Relaxed surfaces of Cs5Ge2S6Te (C2/m)

Miller indices refer to the conventional cell with roughly a = 13.2 Å, b = 7.1 Å, c = 24.9 Å, beta = 111.1°. A slab's termination, or an adsorbate's site, needn't be the most stable one. Unless it was free, the lattice is the bulk crystal's, which may come from another functional.

A (11-3) slab (20 Cs, 8 Ge, 24 S and 4 Te atoms), relaxed in r2SCAN with the first 24 atoms held:
56
Lattice="7.654 0 0 2.6078 26.9804 0 0 0 28.3397" pbc="T T F"
S 3.7 25.136 12.087
S 6.007 16.182 12.512
Cs 8.596 13.853 12.621
Cs 3.505 18.668 12.562
Ge 5.548 24.122 12.595
Te 7.134 3.652 12.801
Cs 3.295 5.09 13.202
S 5.154 21.92 13.161
Cs 6.238 10.05 13.482
S 1.161 7.769 13.616
S 6.749 25.151 14.043
Cs 9.326 22.871 14.178
Cs 2.007 0.851 14.457
S 2.756 11.001 14.498
Te 5.821 2.289 14.858
Cs 6.968 19.068 15.038
Ge 2.361 8.798 15.064
Cs 4.405 14.253 15.097
S 1.902 16.738 15.147
S 4.209 7.785 15.572
S 7.268 12.451 15.731
Cs 6.915 5.828 16.003
S 3.35 20.047 15.986
Ge 1.492 11.569 16.345
Cs 1.994 13.43 8.297
S 4.535 11.153 8.428
S 6.037 14.482 9.191
Ge 5.726 12.273 9.795
Cs 7.583 17.712 9.808
S 5.277 20.286 9.839
Cs 2.778 22.604 9.924
S 7.598 11.372 10.413
S 2.923 15.957 10.488
S 6.723 23.59 10.694
Cs 2.692 9.739 10.966
Ge 4.822 15.085 11.054
Ge 6.428 21.384 11.275
S 4.52 12.883 11.703
Cs 5.939 0.034 11.768
S 8.309 20.476 11.872
Ge 3.049 17.84 16.617
Cs 5.123 23.564 16.788
S 1.182 9.353 16.945
S 4.94 16.97 17.211
S 7.884 21.608 17.279
Cs 5.139 10.348 17.703
S 2.628 12.657 17.798
Cs 7.944 15.209 17.823
Ge 2.096 20.639 17.856
Te 3.448 0.251 18.03
Cs 7.291 1.205 18.428
S 9.423 18.438 18.449
Cs 5.785 19.529 19.303
S 3.233 21.775 19.27
Cs 8.414 24.225 19.682
Te 4.649 25.68 19.875

A (001) slab (10 Cs, 4 Ge, 12 S and 2 Te atoms), relaxed in r2SCAN with the first 17 atoms held:
28
Lattice="7.191 0 0 -3.5955 6.7569 0 0 0 36.7078" pbc="T T F"
Cs 3.595 4.903 13.193
S 0 5.142 13.492
S 3.595 1.838 14.586
Ge 0 6.501 15.15
Cs 0 2.222 15.319
S -1.676 6.056 16.674
S 1.676 6.056 16.674
Cs 3.595 2.98 18.015
Ge 0 5.516 18.167
S 0 3.389 18.563
Cs 0 0.146 19.716
S 3.595 0.048 19.896
S 3.595 4.068 21.815
Cs 0 3.97 21.995
S 0 0.727 23.147
Ge 3.595 5.356 23.544
Cs 3.595 1.136 23.696
Cs 0 1.282 8.423
Te -2.195 4.459 9.601
Te 2.195 4.459 9.601
Cs 3.595 0.819 11.055
S -1.922 4.822 25.05
S 1.922 4.822 25.05
Cs 0 1.818 26.405
Ge 3.595 4.319 26.577
S 3.595 2.207 27.02
Cs 0 5.862 28.152
S 3.595 5.645 28.262
